Relaxed structures: amorphous Ge25S67Se8

A learned potential made each cell by melting and quenching, and DFT then relaxed it at 0 K.

A cell of the glass, with its volume free (Ge25S67Se8), relaxed in r2SCAN+rVV10:
100
Lattice="14.1729 0 0 0 14.1729 0 0 0 14.1729" pbc="T T T"
Ge 3.934 0.703 0.274
S 3.312 10.82 0.514
S 5.798 13.704 0.562
S 10.07 10.128 0.665
S 1.11 6.426 0.911
S 6.974 4.355 1.005
Ge 9.021 5.254 0.957
S 10.334 3.436 1.07
Ge 10.326 7.951 1.059
Ge 12.258 10.211 1.293
Ge 3.249 6.813 1.441
S 12.459 8.039 1.742
S 1.93 11.679 1.745
S 2.987 1.106 2.222
S 9.105 0.26 2.335
S 3.615 4.866 2.479
S 13.64 2.812 2.588
S 9.204 6.775 2.61
Ge 9.201 2.466 2.716
S 12.781 0.966 2.816
S 7.224 3.573 2.891
S 3.549 8.461 2.993
S 12.663 11.563 3.075
Ge 2.933 13.227 3.095
S 5.552 8.562 3.321
S 4.979 12.486 3.622
S 9.478 10.063 3.975
S 8.06 11.512 4.055
S 13.781 5.524 4.15
S 6.098 6.756 4.208
Ge 8.968 13.561 4.39
Ge 2.934 5.399 4.543
Ge 0.188 3.399 4.646
S 12.722 10.125 4.567
S 1.304 13.517 4.597
Ge 11.706 1.349 4.737
S 10.124 2.931 4.691
S 1.126 6.708 4.853
S 2.296 3.404 5.349
S 0.357 10.242 5.535
S 10.898 13.586 5.521
S 7.442 0.478 5.627
Ge 5.591 13.416 5.58
Se 10.797 7.194 5.738
Se 4.704 6.387 5.85
S 13.288 2.097 6.117
Ge 9.613 9.256 6.067
S 4.157 0.771 6.335
Ge 2.526 13.453 6.456
S 3.429 11.37 6.578
S 8.005 4.756 7.002
S 7.583 9.225 7.026
S 12.432 7.709 7.129
S 5.331 11.824 7.156
S 14.062 10.867 7.449
S 10.606 10.608 7.523
S 13.712 12.88 7.537
Se 6.594 3.274 7.932
S 0.217 5.292 8.135
S 1.223 13.885 8.205
S 11.216 3.652 8.51
S 8.582 5.823 8.61
Ge 8.626 10.454 8.558
S 0.796 3.432 8.779
S 3.612 5.663 9.011
S 6.824 6.807 9.094
S 11.763 7.474 9.051
S 7.922 12.496 9.182
Ge 12.451 5.358 9.29
Ge 5.687 4.918 9.409
S 3.606 2.158 10.108
Ge 2.476 4.081 10.102
S 2.314 8.137 10.369
Ge 11.691 2.82 10.527
S 8.854 9.634 10.635
S 11.228 12.309 10.719
Se 13.339 1.135 10.853
S 1.801 11.393 10.938
S 0.952 9.554 11.015
Ge 9.072 11.835 11.002
S 6.563 0.883 11.301
S 9.915 1.735 11.326
S 12.433 4.74 11.428
S 6.104 4.424 11.538
Ge 11.411 0.109 11.748
S 5.164 11.62 11.702
Ge 5.075 2.471 11.755
S 1.845 4.778 12.101
Ge 2.42 6.949 12.294
Ge 6.323 13.278 12.623
Ge 3.178 11.902 12.705
S 2.571 14.035 12.895
S 8.436 12.632 12.964
Se 9.74 6.625 13.35
Se 4.436 7.161 13.596
S 0.784 7.791 13.574
Se 13.513 10.95 13.599
S 4.279 2.781 13.793
S 11.473 13.963 13.96
Se 13.529 13.23 14.151

A cell of the glass, with its volume free (Ge25S67Se8), relaxed in r2SCAN+rVV10:
100
Lattice="14.2159 0 0 0 14.2159 0 0 0 14.2159" pbc="T T T"
Ge 3.273 4.849 0.04
Se 14.189 0.362 0.204
S 5.207 3.76 0.254
Ge 6.383 9.492 0.382
S 9.322 8.632 0.51
S 11.138 2.307 0.559
S 8.575 4.939 0.594
S 12.384 10.122 0.646
S 10.563 12.887 0.804
S 1.459 3.811 0.878
S 4.478 10.547 0.853
S 2.979 6.772 1.14
Ge 12.02 0.347 1.183
S 13.381 6.901 1.211
Se 0.987 12.711 1.171
Ge 6.652 4.671 1.73
Ge 1.04 5.809 1.763
S 7.978 9.221 1.938
S 11.54 11.452 1.921
S 4.155 0.821 2.596
S 6.305 6.483 3.004
S 7.152 2.959 3.083
S 12.177 0.532 3.413
S 12.935 2.446 3.377
Ge 13.077 6.984 3.442
Se 6.449 12.597 3.727
S 0.7 2.344 3.789
Ge 5.114 2.433 3.848
S 3.623 4.096 3.778
S 0.708 5.85 3.964
Se 2.96 13.999 4.139
S 11.28 5.887 4.239
S 13.081 9.038 4.366
Ge 4.863 5.769 4.535
S 9.966 7.448 4.471
S 3.71 7.623 5.012
S 6.715 10.817 5.07
Ge 4.999 13.711 5.304
S 9.718 0.124 5.476
Ge 11.316 8.739 5.722
S 5.548 1.599 5.875
Se 0.786 3.077 5.878
S 4.894 10.69 5.939
S 10.149 10.657 5.953
S 10.653 1.789 6.226
S 5.776 5.169 6.49
S 14.038 14.17 6.749
S 8.222 13.862 6.794
S 1.294 1.32 7.084
S 0.876 6.535 7.089
Ge 3.058 7.105 7.097
S 4.867 12.407 7.12
S 8.808 5.397 7.399
Ge 12.143 0.849 7.62
S 4.036 5.122 7.573
S 11.699 7.643 7.611
S 9.34 10.497 7.859
Se 8.196 7.41 8.068
Ge 13.807 7.888 8.31
Ge 9.325 12.703 8.355
S 3.345 8.842 8.519
S 11.513 13.106 8.479
S 10.329 4.854 8.615
Se 0.174 10.17 8.587
S 5.35 9.078 8.838
S 12.633 2.602 8.91
S 8.861 1.783 9.322
Ge 9.116 3.822 10.186
Ge 7.436 6.801 10.248
S 8.101 12.663 10.242
S 13.748 6.868 10.306
S 1.076 0.567 10.422
S 7.022 4.608 10.408
S 5.654 1.305 10.71
S 5.699 8.196 10.676
Ge 7.796 0.593 10.848
Ge 13.339 1.622 10.767
S 3.226 3.91 10.796
Ge 0.106 9.911 10.946
S 12.775 8.337 11.363
S 11.735 0.344 11.645
Ge 1.827 2.317 11.599
S 9.156 7.167 11.675
S 3.891 12.449 11.825
S 10.533 3.948 11.909
S 2.077 9.325 11.865
S 13.759 11.825 11.93
S 14.077 3.227 12.137
S 2.769 5.417 12.097
Ge 4.582 0.299 12.385
Ge 10.499 1.872 12.694
S 8.484 0.964 12.943
S 7.159 10.807 12.982
S 2.961 1.506 13.348
Ge 5.283 11.903 13.477
Ge 8.262 6.88 13.719
Se 5.95 7.319 13.714
S 1.259 9.176 13.743
Ge 0.043 11.061 13.976
S 5.828 13.961 14.136

A cell of the glass, with its volume free (Ge25S67Se8), relaxed in r2SCAN+rVV10:
100
Lattice="14.0816 0 0 0 14.0816 0 0 0 14.0816" pbc="T T T"
S 13.44 12.53 0.075
Ge 6.397 11.016 0.516
S 12.649 3.404 1.213
S 9.663 6.25 1.301
S 5.25 12.758 1.348
S 0.863 6.251 1.419
S 1.372 10.308 1.632
S 13.093 7.098 1.722
S 7.793 3.119 1.855
Ge 0.442 12.316 2.022
Se 7.585 9.999 2.312
Ge 0.246 4.32 2.354
S 2.149 13.698 2.367
S 1.977 2.982 2.566
Ge 8.353 5.116 2.71
S 12.869 0.699 2.753
S 8.99 11.661 2.773
Ge 0.931 1.171 3.37
S 6.954 6.705 3.416
S 12.989 12.886 3.577
Ge 13.039 6.884 3.946
S 8.005 13.05 3.917
S 5.138 3.779 4.141
S 3.542 7.086 4.177
S 13.347 9.947 4.241
S 9.686 4.423 4.422
S 13.509 4.759 4.397
S 10.999 7.654 4.5
S 3.692 10.698 4.644
S 0.472 8.368 4.727
Ge 5.358 5.905 4.777
S 4.581 0.415 4.978
S 2.1 11.751 5.404
Se 11.604 9.565 5.526
Se 0.874 1.071 5.736
Ge 3.703 8.7 5.752
Ge 5.05 2.422 5.888
S 7.978 12.621 5.922
S 8.462 4.827 6.009
Ge 2.776 13.803 6.115
S 5.78 8.454 6.578
S 9.397 13.876 6.816
S 5.648 6.436 6.956
S 6.934 2.267 7.109
Se 9.219 8.587 7.236
S 11.578 5.169 7.334
S 3.568 3.097 7.394
Ge 9.568 6.219 7.434
S 13.089 6.536 7.474
Se 2.031 8.549 7.469
S 10.737 12.815 7.961
S 6.205 0.724 8.251
S 2.892 13.679 8.348
Ge 4.123 1.416 8.75
S 13.467 0.987 8.973
S 10.165 9.005 9.183
S 7.71 11.771 9.22
Se 3.478 8.749 9.304
S 0.493 2.663 9.431
S 1.83 5.279 9.428
S 8.522 5.806 9.384
Ge 13.859 6.235 9.59
Ge 9.517 12.9 9.888
S 9.194 1.015 10.395
Ge 3.327 6.634 10.4
Ge 8.704 7.81 10.389
S 0.288 8.255 10.417
S 12.136 5.134 10.534
S 5.274 5.498 10.542
S 6.633 8.659 10.558
S 4.696 11.638 10.711
S 12.693 12.158 10.747
S 4.062 2.082 10.865
Ge 13.359 0.191 11.047
Ge 6.759 10.856 11.009
Ge 1.862 2.053 11.144
S 12.68 8.974 11.313
Se 10.723 11.927 11.714
S 1.394 14.052 11.676
S 1.757 10.645 11.994
S 12.199 1.528 12.413
S 8.253 4.364 12.41
S 9.728 7.672 12.363
S 12.448 5.236 12.543
Se 9.085 0.944 12.593
S 3.067 6.916 12.625
Ge 5.002 5.805 12.736
Ge 3.75 11.328 12.725
S 1.519 3.358 12.933
S 7.766 11.561 12.876
S 6.949 1.147 13.112
Ge 13.391 3.277 13.159
S 13.029 8.86 13.317
Ge 8.442 6.278 13.518
Ge 0.362 10.586 13.736
S 4.206 13.298 13.75
S 4.752 9.708 13.849
Ge 6.956 3.263 13.857
S 4.805 3.902 13.898
S 6.42 7.06 13.955

A cell of the glass, with its volume free (Ge25S67Se8), relaxed in r2SCAN+rVV10:
100
Lattice="14.3135 0 0 0 14.3135 0 0 0 14.3135" pbc="T T T"
S 11.416 5.58 0.189
S 6.52 1.597 0.309
S 10.075 2.494 0.425
Ge 2.225 5.563 0.436
S 0.9 11.406 0.367
S 6.224 10.779 0.487
S 9.727 9.649 0.627
S 4.154 4.586 0.947
S 8.899 13.281 0.878
S 0.582 4.129 0.984
S 11.665 9.43 1.023
Ge 6.714 12.854 1.162
S 6.275 7.469 1.585
S 2.483 7.392 1.727
S 12.105 11.43 1.661
S 14.043 11.474 2.104
Ge 4.437 6.409 2.266
Ge 6.012 9.549 2.335
Ge 11.787 5.725 2.384
S 13.581 7.063 2.47
Ge 10.335 2.148 2.609
S 11.27 0.113 2.886
S 10.117 6.896 3.307
S 6.218 13.402 3.261
Se 12.068 3.564 3.392
Se 4.001 9.837 3.523
S 8.351 2.184 3.62
S 7.481 10.012 3.956
Ge 8.071 0.021 4.142
Se 1.377 4.541 4.114
S 10.168 13.514 4.344
Ge 0.147 6.541 4.424
Se 4.684 5.586 4.498
S 0.09 0.427 4.97
S 1.263 11.633 5.143
Ge 11.191 7.589 5.168
S 1.259 8.291 5.212
S 12.095 9.639 5.218
S 1.781 13.558 5.203
S 6.451 6.654 5.257
Ge 5.637 9.982 5.25
Se 12.76 6.016 5.967
S 7.399 0.238 6.269
S 2.956 2.23 6.252
Ge 1.615 3.988 6.386
S 5.073 11.773 6.448
Ge 13.936 9.197 6.486
S 8.926 11.258 6.618
S 9.565 7.384 6.71
Se 5.735 8.139 6.725
S 9.615 5.33 6.854
Ge 14.059 1.146 7.089
S 0.635 11.101 7.1
Ge 7.082 12.498 7.093
S 14.045 3.363 7.387
S 2.414 5.795 7.426
S 11.882 0.677 7.511
S 5.418 3.867 7.742
Ge 2.819 1.561 8.384
S 10.874 4.856 8.401
S 13.609 8.022 8.403
S 9.115 10.324 8.453
S 1.079 0.182 8.605
S 4.691 0.427 8.813
S 8.201 1.872 8.851
Ge 3.748 4.787 8.878
Se 7.537 5.651 9.102
Ge 6.013 2.227 9.157
S 12.141 12.313 9.242
S 11.813 0.049 9.428
S 6.988 12.454 9.352
S 8.963 11.941 9.683
S 0.281 9.038 9.902
S 2.641 3.173 9.952
Ge 9.615 5.567 10.152
S 4.131 6.568 10.179
Ge 6.274 6.659 10.783
S 10.486 7.515 10.805
S 6.867 8.823 10.832
Ge 8.284 2.39 11.022
Ge 13.332 11.907 11.071
S 6.084 2.801 11.311
S 13.196 9.673 11.27
S 1.133 12.591 11.405
S 9.738 3.941 11.7
Ge 8.737 8.385 11.947
S 8.939 0.493 12.003
S 0.527 1.974 12.518
S 12.988 2.823 12.561
S 1.873 6.007 12.575
S 14.209 6.534 12.752
Se 9.479 10.448 12.849
S 12.404 12.953 12.807
S 6.386 6.079 12.933
S 8.308 6.662 13.349
Ge 0.251 13.119 13.398
Ge 13.379 4.716 13.781
S 5.594 14.17 14.04
S 0.809 0.82 14.203
Ge 8.612 0.927 14.16

A cell of the glass, with its volume free (Ge25S67Se8), relaxed in r2SCAN+rVV10:
100
Lattice="14.2773 0 0 0 14.2773 0 0 0 14.2773" pbc="T T T"
S 10.058 8.571 0.295
S 6.158 4.807 0.407
Se 10.126 0.269 0.503
S 11.897 11.68 0.497
S 2.216 3.944 0.641
Ge 9.861 10.725 0.822
S 10.554 3.933 0.944
S 13.118 10.118 1.077
S 4.061 1.292 1.165
Se 1.011 12.946 1.387
Ge 4.949 13.502 1.453
S 5.517 9.755 1.588
S 0.89 0.839 1.657
S 7.12 13.842 1.673
S 1.174 7.254 2.23
Ge 1.269 5.036 2.376
S 2.612 1.345 2.623
S 13.47 4.334 2.813
S 9.089 11.039 2.903
S 8.055 7.396 2.99
Ge 6.096 8.376 3.263
S 7.268 2.63 3.434
Ge 4.563 10.75 3.352
S 4.344 12.94 3.52
S 4.588 6.762 3.561
S 2.454 10.097 3.612
Ge 2.635 7.881 3.817
S 11.345 8.021 3.787
Ge 9.338 9.032 3.853
S 8.853 1.462 3.993
S 2.41 4.381 4.208
S 13.243 5.463 4.51
S 7.431 4.203 4.745
S 5.903 9.876 4.914
Se 0.202 1.753 5.138
S 12.269 8.903 5.395
S 8.21 0.374 5.635
Ge 0.974 5.402 5.587
Se 1.757 7.584 5.994
S 8.828 9.362 5.999
S 11.798 13.36 6.042
S 11.281 2.878 6.205
S 3.542 0.504 6.317
Ge 12.649 1.128 6.543
S 6.605 3.527 6.521
S 2.083 13.389 6.55
Ge 10.631 8.355 6.834
S 10.46 6.13 7.105
Ge 8.118 1.99 7.195
Ge 0.959 2.43 7.272
S 3.833 10.3 7.523
S 3.127 1.977 7.701
S 0.822 4.62 7.665
S 11.506 12.358 7.773
S 10.11 2.768 7.879
Ge 2.684 12.06 8.258
S 9.456 12.455 8.258
Se 13.652 1.292 8.676
S 6.824 6.808 8.945
S 10.874 8.913 8.972
S 0.608 11.491 8.983
Se 6.938 1.212 9.098
Ge 10.849 6.665 9.233
Ge 4.935 10.582 9.466
S 7.103 10.105 9.629
S 7.718 5.209 9.816
Se 4.217 12.788 9.91
S 12.813 5.911 10.014
S 9.355 12.699 10.266
Ge 6.28 8.246 10.613
S 1.665 0.397 10.658
Ge 8.509 0.483 10.706
S 9.429 5.84 10.751
Ge 0.552 12.732 10.826
S 4.206 9.012 10.879
S 1.333 7.475 11.108
S 10.003 2.077 11.23
S 12.68 13.196 11.291
S 4.327 5.37 11.465
Ge 13.45 7.268 11.661
S 12.471 9.284 11.765
S 1.506 11.4 12.342
S 6.986 0.231 12.354
Ge 2.524 6.229 12.509
S 13.153 0.466 12.607
S 7.097 7.617 12.599
Se 2.553 0.802 12.682
Ge 11.169 1.404 13.01
Ge 5.382 6.315 13.202
S 1.198 4.57 13.273
S 8.441 11.411 13.499
S 7.695 4.027 13.575
Ge 2.362 12.931 13.681
S 13.025 6.644 13.788
S 12.017 3.281 13.929
Ge 12.19 8.697 13.911
Ge 8.128 13.555 13.994
S 9.352 5.147 14.129
S 3.614 7.336 14.112
S 4.423 12.112 14.088

A cell of the glass, with its volume free (Ge25S67Se8), relaxed in r2SCAN+rVV10:
100
Lattice="14.119 0 0 0 14.119 0 0 0 14.119" pbc="T T T"
S 0.949 2.973 0.068
S 14.023 13.022 0.096
S 4.564 1.722 0.173
S 3.352 12.456 0.283
Ge 6.774 0.61 0.571
Ge 5.719 3.503 1.261
S 11.402 7.513 1.264
Ge 10.434 12.849 1.524
S 8.325 12.187 1.777
Ge 11.793 3.632 1.997
S 12.337 1.425 2.051
Ge 6.526 8.846 2.13
Ge 3.595 1.755 2.232
S 7.25 2.269 2.201
S 11.712 11.209 2.383
S 1.529 1.047 2.522
S 3.877 3.953 2.471
S 10.527 0.634 2.696
S 13.591 4.746 2.694
S 5.165 7.139 2.686
S 5.548 10.801 2.772
Ge 12.781 6.821 2.863
Se 0.644 8.098 2.897
S 8.494 8.649 3.113
S 6.61 5.746 3.155
S 10.171 3.808 3.547
Ge 8.575 10.853 3.562
S 4.58 0.531 3.839
Se 1.608 12.036 4.2
Ge 2.436 0.1 4.352
Se 10.789 11.231 4.399
S 11.408 7.295 4.549
S 6.538 11.091 4.555
S 11.411 3.055 5.049
Ge 0.873 8.128 5.245
Ge 5.975 5.358 5.298
S 3.051 8.693 5.261
S 3.829 4.726 5.583
S 12.732 13.778 5.56
S 7.277 3.549 5.66
S 1.935 1.313 6.158
S 13.855 9.756 6.244
S 9.097 14.084 6.157
S 0.371 6.182 6.277
Ge 12.259 6.241 6.303
Ge 1.464 11.174 6.409
S 6.182 7.243 6.508
S 11.246 4.261 6.664
S 3.234 9.895 6.914
Ge 0.224 0.187 7.02
S 6.135 2.456 6.99
Ge 11.093 13.669 7.071
S 5.842 13.197 7.362
Se 3.39 5.769 7.533
S 9.356 7.139 7.531
S 7.959 10.539 7.528
S 11.287 11.505 7.712
Ge 7.825 0.018 8.022
S 11.359 7.363 8.042
S 5.455 6.203 8.134
S 1.064 12.534 8.115
S 13.424 1.716 8.36
S 8.619 5.46 8.358
S 7.314 2.128 8.638
S 6.386 10.031 8.65
S 11.545 0.948 8.788
Ge 9.506 11.263 9.024
Se 5.28 12.046 9.076
S 8.789 13.244 9.83
S 13.272 9.036 9.974
S 8.062 6.041 10.296
Se 12.737 12.606 10.603
Se 9.445 9.714 10.812
S 0.905 3.826 10.918
S 5.016 3.652 10.986
S 4.255 5.522 11.333
S 8.778 4.459 11.354
Ge 11.58 8.824 11.433
Ge 13.752 10.659 11.422
S 1.971 0.443 11.518
S 1.804 10.911 11.727
S 10.856 6.788 11.928
S 5.103 10.666 12.049
S 12.477 1.617 12.138
Ge 0.535 2.026 12.201
Ge 6.912 3.572 12.247
S 7.563 1.526 12.64
Ge 12.47 13.592 12.703
Ge 1.282 4.784 12.903
Ge 1.701 12.827 12.903
S 5.113 8.947 13.115
S 3.372 5.588 13.175
S 12.562 9.874 13.152
S 5.042 12.35 13.243
S 10.44 13.065 13.429
S 0.115 6.596 13.46
Ge 12.043 6.192 13.722
S 11.176 4.162 14.037
S 6.552 4.981 13.974
Se 7.151 8.739 13.97
